Relaxed structures from a DFT study of S substituting for Al at the metastable form of the coincidence interface of Al-terminated θ-CuAl2(001) with N-terminated WC-type TaN(0001)

They can include metastable forms and reference structures, such as a clean host or a free molecule. Learned potentials proposed many of the starting structures, and made any amorphous part.

A periodic cell (Al69Cu35N60STa45), relaxed in r2SCAN with the first 48 atoms held:
210
Lattice="6.0007 6.0007 0 -12.0015 6.0007 0 1.5466 -1.2578 23.6513" pbc="T T T"
Al -7.892 7.924 0.047
Al -6.105 5.568 0.12
Cu -2.652 1.959 0.206
Cu -4.352 3.866 0.343
Cu -5.018 10.538 0.312
Cu 1.978 3.51 0.372
Ta -8.828 6.54 19.531
Ta 0.406 1.334 19.592
Ta -2.414 2.139 19.618
Ta -5.202 2.934 19.637
Ta 2.379 3.336 19.554
Ta -8.042 3.743 19.617
Ta -0.398 4.147 19.63
Ta 4.409 5.306 19.619
Ta -6.038 5.78 19.596
Ta 1.585 6.112 19.632
Ta -4.007 7.711 19.58
Ta -6.847 8.548 19.637
Ta -4.772 10.523 19.595
Ta -3.206 4.921 19.688
Ta -1.187 6.921 19.667
N 3.502 2.132 20.94
N -4.922 4.561 20.943
N -5.625 7.399 20.919
N 1.612 0.13 20.959
N -1.195 0.928 21.035
N -3.982 1.686 20.997
N 0.813 2.938 20.982
N -1.954 3.702 20.976
N 5.672 4.163 21.024
N 2.797 4.888 21.023
N -7.68 5.395 20.961
N 0.007 5.747 20.972
N -2.795 6.582 20.977
N -3.623 9.255 21.001
N -0.79 8.56 21.191
Al 0.096 -0.261 22.008
Al -0.747 2.615 22.022
Al -6.528 4.344 21.976
Al 3.145 6.457 22.017
Al -2.45 8.074 22.05
Al -5.279 8.895 21.996
Al 3.174 0.556 22.096
Al 2.391 3.307 22.133
Cu -4.434 6.116 22.146
Al 0.831 8.003 22.429
Cu -2.296 4.646 22.769
Al 0.194 5.395 22.819
Cu -0.263 2.605 0.257
Cu 0.579 7.707 0.608
Cu 4.339 4.39 0.691
Cu -1.978 4.697 0.661
Cu -8.513 5.161 0.706
Cu -5.384 8 0.736
Al -10.354 6.825 1.003
Al 2.288 5.938 1.375
Al -1.062 0.7 1.73
Al -3.919 6.055 1.708
Al -3.268 8.958 1.685
Al -1.302 6.972 2.05
Al 0.136 4.318 2.112
Al -5.969 3.832 2.246
Al -3.101 2.759 2.322
Al -7.161 6.745 2.299
Al -8.89 8.757 2.396
Al -5.965 9.915 2.422
Cu 0.785 1.964 2.976
Cu -2.14 4.879 3.122
Cu -8.121 4.656 3.155
Cu 3.895 4.893 3.168
Cu 0.828 7.643 3.159
Cu -5.079 7.731 3.185
Al -9.26 6.758 4.225
Al -1.192 2.778 4.355
Al 5.895 5.815 4.38
Al -3.089 6.845 4.407
Al 2.877 6.817 4.42
Al -4.154 9.827 4.421
Al -4.244 3.812 4.471
Al 1.746 3.9 4.507
Al -6.087 5.69 4.503
Al -0.129 5.761 4.543
Al -7.256 8.65 4.508
Al -1.189 8.721 4.513
Cu 0.802 1.79 5.528
Cu -2.171 4.802 5.524
Cu 3.848 4.802 5.602
Cu -8.207 4.853 5.58
Cu -5.122 7.808 5.564
Cu 0.845 7.75 5.687
Al -10.337 5.777 6.622
Al -1.25 0.878 6.677
Al 2.865 2.66 6.654
Al -3.09 2.826 6.668
Al -4.208 5.725 6.691
Al -0.151 3.692 6.807
Al -6.211 3.853 6.806
Al -1.252 6.829 6.814
Al -7.15 6.866 6.771
Al -3.155 8.823 6.803
Al -6.316 9.744 6.782
Al 1.917 5.627 6.866
Cu -2.099 4.759 7.972
Cu -8.306 4.882 8.011
Cu -5.155 7.833 8.017
Al 0.984 7.794 8.24
Cu -4.299 4.037 8.714
Cu -2.315 2.033 8.932
Al -5.057 10.596 8.921
Al 0.222 1.474 8.96
Al 4.21 5.397 8.967
Al 2.242 3.455 9.064
Al -6.058 5.726 9.092
Al -3.334 6.516 9.102
Cu -6.789 3.223 9.206
Cu -7.037 8.897 9.169
Cu -0.273 4.01 9.323
Cu -0.894 6.609 9.324
Cu -3.297 8.97 9.313
Cu 1.749 5.883 9.352
S -8.776 6.484 9.65
Al 1.933 1.768 11.242
Al -9.216 4.833 11.234
Al 5.941 5.774 11.22
Al -7.15 6.955 11.245
Al -2.261 8.013 11.222
Al -5.209 8.932 11.164
Al -0.902 2.594 11.259
Al 3.983 3.726 11.254
Al -6.337 4.139 11.346
Al 1.174 4.53 11.312
Al -1.576 5.248 11.268
Al 3.132 6.588 11.261
Al 0.484 7.291 11.255
Al -4.424 6.053 11.364
N -1.222 0.941 12.316
N -7.622 5.312 12.309
N -10.415 6.118 12.286
N -5.583 7.357 12.32
N -8.405 8.111 12.316
N -6.401 10.137 12.318
N 0.791 2.916 12.364
N -1.952 3.748 12.406
N -4.859 4.574 12.43
N 2.809 4.904 12.356
N 0.005 5.715 12.397
N -2.784 6.512 12.36
N 1.977 7.664 12.401
N -0.779 8.504 12.359
N -3.609 9.309 12.368
Ta 0.384 1.326 13.801
Ta -2.427 2.144 13.779
Ta -5.186 2.924 13.792
Ta 2.399 3.317 13.814
Ta -0.401 4.123 13.838
Ta -3.206 4.909 13.794
Ta 4.391 5.332 13.805
Ta -6.018 5.736 13.822
Ta 1.599 6.116 13.835
Ta -8.813 6.522 13.778
Ta -1.198 6.919 13.835
Ta -3.999 7.732 13.812
Ta -6.804 8.534 13.796
Ta -2.008 9.72 13.81
Ta -4.812 10.529 13.792
N 1.588 0.126 15.225
N -1.217 0.933 15.24
N 3.595 2.125 15.227
N 0.791 2.922 15.249
N 5.592 4.132 15.235
N -4.811 4.531 15.248
N -7.618 5.325 15.239
N -5.607 7.339 15.245
N -3.608 9.33 15.242
N -4.01 1.731 15.251
N -2.014 3.73 15.254
N 2.799 4.927 15.251
N -0.011 5.734 15.277
N -2.808 6.524 15.258
N -0.803 8.53 15.256
Ta 0.388 1.326 16.693
Ta -2.409 2.13 16.71
Ta -5.207 2.93 16.72
Ta 2.393 3.329 16.693
Ta -8.002 3.722 16.707
Ta -0.411 4.129 16.723
Ta -3.208 4.927 16.727
Ta 4.396 5.33 16.705
Ta -6.007 5.729 16.705
Ta 1.594 6.132 16.722
Ta -8.809 6.525 16.677
Ta -1.205 6.929 16.732
Ta -4.003 7.722 16.705
Ta -6.806 8.531 16.699
Ta -4.807 10.526 16.694
N 1.58 0.132 18.107
N -1.211 0.929 18.131
N 3.588 2.138 18.105
N 0.786 2.927 18.12
N 5.593 4.132 18.135
N 2.8 4.936 18.132
N -7.615 5.332 18.119
N -5.625 7.346 18.121
N -3.606 9.329 18.125
N -4.012 1.738 18.154
N -2.017 3.735 18.16
N -4.813 4.535 18.16
N -0.01 5.738 18.158
N -2.8 6.516 18.161
N -0.807 8.537 18.157

A periodic cell (Al69Cu35N60STa45), relaxed in r2SCAN with the first 48 atoms held:
210
Lattice="6.0007 6.0007 0 -12.0015 6.0007 0 1.5466 -1.2578 23.6513" pbc="T T T"
Al -7.892 7.924 0.047
Al -6.105 5.568 0.12
Cu -2.652 1.959 0.206
Cu -4.352 3.866 0.343
Cu -5.018 10.538 0.312
Cu 1.978 3.51 0.372
Ta -8.828 6.54 19.531
Ta 0.406 1.334 19.592
Ta -2.414 2.139 19.618
Ta -5.202 2.934 19.637
Ta 2.379 3.336 19.554
Ta -8.042 3.743 19.617
Ta -0.398 4.147 19.63
Ta 4.409 5.306 19.619
Ta -6.038 5.78 19.596
Ta 1.585 6.112 19.632
Ta -4.007 7.711 19.58
Ta -6.847 8.548 19.637
Ta -4.772 10.523 19.595
Ta -3.206 4.921 19.688
Ta -1.187 6.921 19.667
N 3.502 2.132 20.94
N -4.922 4.561 20.943
N -5.625 7.399 20.919
N 1.612 0.13 20.959
N -1.195 0.928 21.035
N -3.982 1.686 20.997
N 0.813 2.938 20.982
N -1.954 3.702 20.976
N 5.672 4.163 21.024
N 2.797 4.888 21.023
N -7.68 5.395 20.961
N 0.007 5.747 20.972
N -2.795 6.582 20.977
N -3.623 9.255 21.001
N -0.79 8.56 21.191
Al 0.096 -0.261 22.008
Al -0.747 2.615 22.022
Al -6.528 4.344 21.976
Al 3.145 6.457 22.017
Al -2.45 8.074 22.05
Al -5.279 8.895 21.996
Al 3.174 0.556 22.096
Al 2.391 3.307 22.133
Cu -4.434 6.116 22.146
Al 0.831 8.003 22.429
Cu -2.296 4.646 22.769
Al 0.194 5.395 22.819
Cu -0.272 2.616 0.24
Cu -1.984 4.725 0.648
Cu 0.612 7.699 0.611
Cu 4.344 4.433 0.675
Cu -8.514 5.234 0.708
Cu -5.367 8.013 0.715
Al -10.367 6.847 0.999
Al 2.329 5.954 1.456
Al -3.256 9.01 1.643
Al -3.899 6.086 1.69
Al -1.057 0.751 1.782
Al 0.152 4.395 2.029
Al -1.285 7.077 2.05
Al -3.026 2.823 2.313
Al -5.9 3.894 2.258
Al -7.108 6.808 2.3
Al -8.832 8.827 2.381
Al -5.962 9.936 2.406
Cu 0.84 2.055 2.938
Cu -8.063 4.699 3.112
Cu -2.092 4.959 3.102
Cu 0.902 7.722 3.147
Cu 3.954 4.937 3.236
Cu -5.025 7.781 3.157
Al -9.167 6.81 4.199
Al -1.118 2.883 4.316
Al 5.996 5.867 4.336
Al 1.846 4.033 4.424
Al -3.024 6.924 4.38
Al 2.964 6.902 4.403
Al -4.111 9.909 4.369
Al -4.169 3.909 4.453
Al -6.019 5.76 4.49
Al -0.087 5.847 4.476
Al -7.209 8.773 4.53
Al -1.11 8.779 4.478
Cu 0.944 1.903 5.426
Cu -8.14 4.914 5.511
Cu -2.098 4.896 5.513
Cu -5.066 7.879 5.52
Cu 0.923 7.833 5.678
Cu 3.918 4.944 5.788
Al -0.995 1.045 6.536
Al 2.924 2.767 6.634
Al -3.007 2.913 6.627
Al 1.674 5.619 6.718
Al -4.128 5.819 6.671
Al -10.162 5.998 6.732
Al -3.03 8.877 6.683
Al -6.045 9.897 6.704
Al -0.156 3.674 6.85
Al -6.129 3.936 6.752
Al -7.107 6.949 6.785
Al -1.135 6.87 6.812
Cu -8.196 4.904 7.945
Cu -4.945 7.94 7.931
Cu -2.045 4.866 7.996
Al 1.117 7.881 8.239
Al 3.591 6.123 8.432
Cu -4.282 4.181 8.647
Cu -2.002 2.444 8.845
Al 0.336 1.377 8.999
Al 2.186 3.496 9.003
Al -4.799 10.539 8.966
Al -6.12 5.911 9.113
Al -8.887 6.917 9.059
Cu -6.59 3.372 9.175
Al -3.359 6.541 9.151
Cu -6.84 8.461 9.212
Cu -2.979 8.947 9.204
Cu -0.932 6.781 9.329
Cu -0.216 4.005 9.379
Cu 1.395 5.863 9.388
S 4.291 4.506 9.812
Al -9.213 4.91 11.21
Al 2.025 1.719 11.329
Al -0.909 2.565 11.274
Al -1.583 5.25 11.251
Al 5.962 5.651 11.276
Al 3.059 6.48 11.314
Al -7.26 7.01 11.308
Al 0.441 7.304 11.307
Al -2.308 8.032 11.275
Al -5.237 8.962 11.271
Al -6.354 4.151 11.365
Al 1.179 4.531 11.405
Al -4.43 6.061 11.397
N -1.246 0.894 12.232
N 0.784 2.884 12.333
N -7.629 5.311 12.315
N -10.421 6.104 12.336
N -5.599 7.341 12.328
N -3.585 9.3 12.331
N -1.961 3.74 12.402
N -4.866 4.571 12.435
N -0.031 5.716 12.417
N -2.792 6.503 12.378
N 1.96 7.669 12.402
N -8.429 8.06 12.41
N -0.789 8.508 12.363
N -6.321 10.121 12.411
N 2.71 4.962 12.453
Ta 0.371 1.312 13.799
Ta -2.438 2.133 13.771
Ta -5.195 2.924 13.801
Ta 2.404 3.316 13.788
Ta -0.416 4.111 13.843
Ta -3.212 4.901 13.801
Ta 4.375 5.301 13.765
Ta -6.024 5.735 13.832
Ta -8.819 6.508 13.815
Ta -1.211 6.914 13.849
Ta -4.006 7.725 13.823
Ta -6.822 8.543 13.779
Ta -2.01 9.715 13.818
Ta -4.799 10.519 13.821
Ta 1.576 6.121 13.859
N 1.574 0.128 15.25
N -1.227 0.92 15.235
N 3.587 2.125 15.236
N 0.787 2.915 15.248
N 5.588 4.127 15.238
N 2.791 4.923 15.249
N -4.014 1.734 15.262
N -2.022 3.722 15.256
N -4.814 4.528 15.258
N -7.616 5.317 15.257
N -0.028 5.725 15.291
N -2.815 6.517 15.27
N -5.613 7.336 15.256
N -0.808 8.526 15.267
N -3.607 9.319 15.257
Ta 0.38 1.323 16.691
Ta -2.412 2.123 16.709
Ta -5.21 2.926 16.725
Ta 2.388 3.325 16.687
Ta -8.005 3.719 16.714
Ta -0.415 4.123 16.724
Ta -3.211 4.922 16.732
Ta 4.391 5.327 16.696
Ta -6.009 5.727 16.71
Ta 1.59 6.128 16.727
Ta -8.814 6.523 16.686
Ta -1.209 6.924 16.739
Ta -4.007 7.718 16.709
Ta -6.811 8.529 16.697
Ta -4.812 10.523 16.701
N 1.576 0.131 18.114
N -1.214 0.925 18.132
N 3.586 2.138 18.108
N 0.784 2.925 18.122
N 5.589 4.13 18.137
N 2.799 4.934 18.132
N -7.616 5.33 18.125
N -5.628 7.346 18.125
N -3.608 9.327 18.131
N -4.014 1.736 18.158
N -2.019 3.731 18.163
N -4.814 4.533 18.164
N -0.013 5.735 18.162
N -2.803 6.513 18.166
N -0.808 8.535 18.162

A periodic cell (Al69Cu35N60STa45), relaxed in r2SCAN with the first 48 atoms held:
210
Lattice="6.0007 6.0007 0 -12.0015 6.0007 0 1.5466 -1.2578 23.6513" pbc="T T T"
Al -7.892 7.924 0.047
Al -6.105 5.568 0.12
Cu -2.652 1.959 0.206
Cu -4.352 3.866 0.343
Cu -5.018 10.538 0.312
Cu 1.978 3.51 0.372
Ta -8.828 6.54 19.531
Ta 0.406 1.334 19.592
Ta -2.414 2.139 19.618
Ta -5.202 2.934 19.637
Ta 2.379 3.336 19.554
Ta -8.042 3.743 19.617
Ta -0.398 4.147 19.63
Ta 4.409 5.306 19.619
Ta -6.038 5.78 19.596
Ta 1.585 6.112 19.632
Ta -4.007 7.711 19.58
Ta -6.847 8.548 19.637
Ta -4.772 10.523 19.595
Ta -3.206 4.921 19.688
Ta -1.187 6.921 19.667
N 3.502 2.132 20.94
N -4.922 4.561 20.943
N -5.625 7.399 20.919
N 1.612 0.13 20.959
N -1.195 0.928 21.035
N -3.982 1.686 20.997
N 0.813 2.938 20.982
N -1.954 3.702 20.976
N 5.672 4.163 21.024
N 2.797 4.888 21.023
N -7.68 5.395 20.961
N 0.007 5.747 20.972
N -2.795 6.582 20.977
N -3.623 9.255 21.001
N -0.79 8.56 21.191
Al 0.096 -0.261 22.008
Al -0.747 2.615 22.022
Al -6.528 4.344 21.976
Al 3.145 6.457 22.017
Al -2.45 8.074 22.05
Al -5.279 8.895 21.996
Al 3.174 0.556 22.096
Al 2.391 3.307 22.133
Cu -4.434 6.116 22.146
Al 0.831 8.003 22.429
Cu -2.296 4.646 22.769
Al 0.194 5.395 22.819
Cu -0.259 2.567 0.204
Cu -1.982 4.685 0.641
Cu 0.576 7.7 0.605
Cu 4.328 4.399 0.693
Cu -8.521 5.131 0.693
Cu -5.399 7.979 0.735
Al -10.36 6.811 0.985
Al 2.272 5.913 1.383
Al -3.928 6.045 1.693
Al -3.29 8.919 1.675
Al -1.093 0.718 1.78
Al -1.314 6.916 2.024
Al 0.104 4.233 2.072
Al -5.979 3.791 2.222
Al -3.162 2.722 2.307
Al -7.182 6.703 2.292
Al -8.896 8.719 2.391
Al -5.99 9.862 2.411
Cu 0.803 1.911 2.968
Cu -8.128 4.593 3.119
Cu -2.185 4.828 3.088
Cu 0.813 7.573 3.137
Cu 3.889 4.849 3.183
Cu -5.11 7.675 3.189
Al -1.212 2.687 4.234
Al -9.256 6.679 4.222
Al 1.76 3.87 4.436
Al -0.174 5.706 4.446
Al 5.898 5.751 4.389
Al -3.106 6.787 4.393
Al 2.864 6.758 4.409
Al -4.177 9.77 4.4
Al -4.296 3.749 4.461
Al -6.118 5.63 4.486
Al -7.265 8.621 4.53
Al -1.211 8.638 4.452
Cu 0.806 1.73 5.522
Cu -8.216 4.748 5.533
Cu -2.215 4.722 5.499
Cu 3.852 4.732 5.649
Cu -5.159 7.75 5.563
Cu 0.8 7.659 5.665
Al -0.129 3.767 6.449
Al -3.131 2.704 6.578
Al -1.214 0.837 6.677
Al 2.82 2.606 6.667
Al -6.231 3.746 6.747
Al -4.239 5.666 6.656
Al -10.225 5.794 6.692
Al -3.131 8.694 6.723
Al -1.209 6.62 6.831
Al -7.205 6.777 6.768
Al -6.223 9.765 6.806
Al 1.946 5.59 6.872
Cu -2.093 4.541 8.016
Cu -8.289 4.752 7.979
Cu -5.127 7.776 7.998
Al 0.908 7.657 8.271
Cu -4.418 3.983 8.554
Cu 0.274 4.834 8.556
Cu -2.523 1.857 8.763
Al 0.38 1.356 8.93
Al 4.482 5.351 8.975
Al -8.876 6.883 9.019
Al -4.836 10.463 8.958
Al 2.438 3.519 9.114
Al -6.166 5.725 9.114
Al -3.443 6.306 9.126
Cu -6.718 3.255 9.234
Cu -6.995 8.806 9.233
Cu -3.142 8.757 9.215
Cu -1.105 6.766 9.362
Cu 2.121 5.967 9.456
S -0.919 3.246 9.759
Al -9.217 4.929 11.194
Al -7.211 6.967 11.238
Al 0.492 7.274 11.232
Al -5.181 8.948 11.203
Al -0.04 -0.179 11.287
Al 1.952 1.802 11.31
Al 4.015 3.75 11.313
Al 1.243 4.497 11.35
Al -1.653 5.147 11.306
Al -2.285 8.015 11.275
Al -6.338 4.141 11.376
Al -4.427 6.066 11.416
Al 3.241 6.711 11.377
N -7.634 5.331 12.309
N 0.003 5.691 12.311
N -10.397 6.138 12.311
N -5.597 7.365 12.313
N -8.385 8.128 12.341
N -3.588 9.33 12.331
N -6.373 10.142 12.326
N -1.197 0.89 12.405
N 0.882 2.953 12.423
N 2.842 4.927 12.385
N -2.8 6.531 12.392
N 1.966 7.689 12.404
N -0.778 8.509 12.362
N -2.028 3.81 12.535
N -4.869 4.586 12.451
Ta 0.379 1.363 13.783
Ta -2.404 2.173 13.761
Ta -5.186 2.93 13.801
Ta 2.421 3.336 13.84
Ta -8.01 3.731 13.812
Ta -0.403 4.121 13.807
Ta -3.213 4.931 13.833
Ta 4.406 5.341 13.832
Ta -6.026 5.75 13.832
Ta 1.602 6.128 13.83
Ta -8.81 6.535 13.8
Ta -1.195 6.925 13.834
Ta -4 7.748 13.821
Ta -6.791 8.542 13.809
Ta -4.8 10.544 13.802
N 1.59 0.139 15.239
N -1.209 0.947 15.249
N 3.605 2.132 15.248
N -3.604 9.341 15.25
N -4.006 1.742 15.257
N 0.796 2.937 15.255
N -2.011 3.744 15.265
N 5.605 4.139 15.252
N -4.82 4.538 15.27
N 2.799 4.947 15.273
N -7.617 5.331 15.251
N -0.009 5.738 15.275
N -2.805 6.542 15.276
N -5.605 7.347 15.257
N -0.804 8.536 15.26
Ta 0.39 1.335 16.692
Ta -2.407 2.137 16.709
Ta -5.206 2.933 16.723
Ta 2.396 3.338 16.7
Ta -8 3.727 16.711
Ta -0.407 4.137 16.718
Ta -3.207 4.933 16.737
Ta 4.4 5.339 16.712
Ta -6.006 5.733 16.712
Ta 1.595 6.14 16.72
Ta -8.808 6.532 16.683
Ta -1.202 6.933 16.732
Ta -4.001 7.729 16.71
Ta -6.803 8.538 16.707
Ta -4.803 10.534 16.699
N 1.58 0.137 18.112
N -1.209 0.935 18.135
N 3.59 2.141 18.111
N 0.786 2.932 18.123
N 5.596 4.136 18.141
N 2.801 4.941 18.139
N -7.615 5.334 18.124
N -5.624 7.35 18.126
N -3.605 9.332 18.129
N -4.011 1.741 18.157
N -2.015 3.738 18.164
N -4.813 4.538 18.166
N -0.009 5.741 18.16
N -2.798 6.521 18.166
N -0.807 8.539 18.161

A periodic cell (Al69Cu35N60STa45), relaxed in r2SCAN with the first 48 atoms held:
210
Lattice="6.0007 6.0007 0 -12.0015 6.0007 0 1.5466 -1.2578 23.6513" pbc="T T T"
Al -7.892 7.924 0.047
Al -6.105 5.568 0.12
Cu -2.652 1.959 0.206
Cu -4.352 3.866 0.343
Cu -5.018 10.538 0.312
Cu 1.978 3.51 0.372
Ta -8.828 6.54 19.531
Ta 0.406 1.334 19.592
Ta -2.414 2.139 19.618
Ta -5.202 2.934 19.637
Ta 2.379 3.336 19.554
Ta -8.042 3.743 19.617
Ta -0.398 4.147 19.63
Ta 4.409 5.306 19.619
Ta -6.038 5.78 19.596
Ta 1.585 6.112 19.632
Ta -4.007 7.711 19.58
Ta -6.847 8.548 19.637
Ta -4.772 10.523 19.595
Ta -3.206 4.921 19.688
Ta -1.187 6.921 19.667
N 3.502 2.132 20.94
N -4.922 4.561 20.943
N -5.625 7.399 20.919
N 1.612 0.13 20.959
N -1.195 0.928 21.035
N -3.982 1.686 20.997
N 0.813 2.938 20.982
N -1.954 3.702 20.976
N 5.672 4.163 21.024
N 2.797 4.888 21.023
N -7.68 5.395 20.961
N 0.007 5.747 20.972
N -2.795 6.582 20.977
N -3.623 9.255 21.001
N -0.79 8.56 21.191
Al 0.096 -0.261 22.008
Al -0.747 2.615 22.022
Al -6.528 4.344 21.976
Al 3.145 6.457 22.017
Al -2.45 8.074 22.05
Al -5.279 8.895 21.996
Al 3.174 0.556 22.096
Al 2.391 3.307 22.133
Cu -4.434 6.116 22.146
Al 0.831 8.003 22.429
Cu -2.296 4.646 22.769
Al 0.194 5.395 22.819
Cu -0.261 2.587 0.242
Cu 0.573 7.703 0.611
Cu 4.319 4.389 0.679
Cu -1.969 4.676 0.662
Cu -8.525 5.142 0.689
Cu -5.397 7.975 0.732
Al -10.36 6.82 0.999
Al 2.274 5.918 1.351
Al -3.284 8.919 1.65
Al -1.078 0.684 1.748
Al -3.918 6.039 1.698
Al -1.309 6.924 2.048
Al 0.128 4.26 2.137
Al -5.951 3.774 2.239
Al -3.126 2.708 2.332
Al -7.191 6.712 2.293
Al -8.913 8.72 2.402
Al -6.008 9.865 2.405
Cu 0.779 1.906 3.004
Cu -8.122 4.587 3.103
Cu -2.168 4.829 3.118
Cu 3.86 4.854 3.158
Cu 0.829 7.546 3.16
Cu -5.108 7.686 3.175
Al -9.286 6.678 4.208
Al -1.204 2.724 4.348
Al 5.854 5.755 4.379
Al -3.124 6.784 4.396
Al -4.185 9.786 4.371
Al -4.271 3.743 4.484
Al 1.709 3.827 4.507
Al -6.101 5.627 4.476
Al 2.877 6.762 4.456
Al -7.282 8.618 4.534
Al -1.213 8.645 4.464
Al -0.159 5.683 4.554
Cu -2.213 4.741 5.526
Cu -8.217 4.765 5.506
Cu -5.169 7.767 5.547
Cu 0.772 1.712 5.562
Cu 3.793 4.713 5.607
Cu 0.803 7.686 5.676
Al -10.26 5.734 6.616
Al -1.221 0.782 6.727
Al 2.804 2.588 6.68
Al -3.099 2.735 6.673
Al -4.257 5.677 6.679
Al -3.165 8.744 6.706
Al -0.211 3.633 6.785
Al -6.255 3.79 6.764
Al -1.285 6.718 6.829
Al -7.195 6.78 6.755
Al -6.322 9.782 6.835
Al 1.863 5.556 6.878
Cu -2.15 4.627 8.008
Cu -8.353 4.783 7.97
Cu -5.136 7.806 7.979
Al 0.916 7.747 8.202
Cu -4.41 4.01 8.664
Al -4.9 10.475 8.936
Cu -2.454 2 8.986
Al 4.276 5.397 8.979
Al -8.883 6.871 9.015
Al 2.29 3.52 9.083
Al -6.177 5.737 9.088
Al -3.414 6.379 9.109
Cu -6.764 3.247 9.226
Cu -7.019 8.774 9.206
Cu -3.185 8.802 9.219
Cu -0.226 4.162 9.313
Cu -0.989 6.67 9.329
Cu 1.767 5.91 9.366
S 0.616 1.337 9.546
Al -0.957 2.634 11.188
Al 3.995 3.753 11.25
Al -9.197 4.914 11.176
Al 5.966 5.725 11.236
Al -7.213 6.97 11.22
Al 0.49 7.299 11.245
Al -2.266 8.025 11.24
Al -5.198 8.944 11.185
Al 2.027 1.779 11.333
Al 1.194 4.545 11.329
Al -1.571 5.268 11.274
Al 3.154 6.634 11.252
Al -6.336 4.146 11.355
Al -4.424 6.068 11.387
N -1.191 0.952 12.288
N -7.626 5.333 12.312
N -10.404 6.13 12.302
N -5.595 7.362 12.307
N -3.594 9.331 12.325
N -6.395 10.139 12.338
N 0.804 2.928 12.351
N -1.949 3.766 12.411
N -4.858 4.583 12.432
N 2.825 4.924 12.366
N 0.012 5.729 12.4
N -2.782 6.524 12.37
N 1.981 7.678 12.406
N -8.382 8.139 12.36
N -0.775 8.513 12.364
Ta 0.389 1.342 13.791
Ta -2.417 2.156 13.773
Ta -5.182 2.933 13.793
Ta 2.408 3.336 13.826
Ta -8.007 3.73 13.805
Ta -0.394 4.133 13.834
Ta -3.202 4.919 13.798
Ta 4.401 5.346 13.806
Ta -6.017 5.747 13.822
Ta 1.607 6.13 13.837
Ta -8.806 6.529 13.798
Ta -1.192 6.929 13.838
Ta -3.996 7.744 13.807
Ta -6.794 8.543 13.806
Ta -4.8 10.54 13.793
N 1.591 0.135 15.229
N -1.209 0.944 15.237
N 3.601 2.136 15.238
N 0.796 2.931 15.248
N 5.599 4.141 15.239
N -4.808 4.539 15.249
N -7.613 5.331 15.243
N -5.603 7.346 15.246
N -3.604 9.338 15.239
N -4.004 1.741 15.251
N -2.009 3.739 15.252
N 2.806 4.939 15.255
N -0.006 5.742 15.277
N -2.805 6.533 15.258
N -0.8 8.539 15.256
Ta 0.391 1.333 16.692
Ta -2.405 2.136 16.709
Ta -5.205 2.935 16.72
Ta 2.397 3.336 16.696
Ta -7.999 3.727 16.707
Ta -0.407 4.135 16.721
Ta -3.205 4.933 16.727
Ta 4.401 5.338 16.706
Ta -6.003 5.734 16.706
Ta 1.598 6.138 16.723
Ta -8.806 6.531 16.681
Ta -1.202 6.934 16.733
Ta -4 7.728 16.704
Ta -6.802 8.537 16.703
Ta -4.804 10.532 16.695
N 1.581 0.135 18.108
N -1.209 0.933 18.131
N 3.59 2.141 18.107
N 0.787 2.931 18.12
N 5.595 4.136 18.136
N 2.803 4.94 18.133
N -7.614 5.334 18.12
N -5.623 7.349 18.121
N -3.604 9.332 18.125
N -4.01 1.741 18.154
N -2.015 3.738 18.16
N -4.811 4.538 18.16
N -0.009 5.741 18.158
N -2.799 6.519 18.161
N -0.806 8.54 18.158
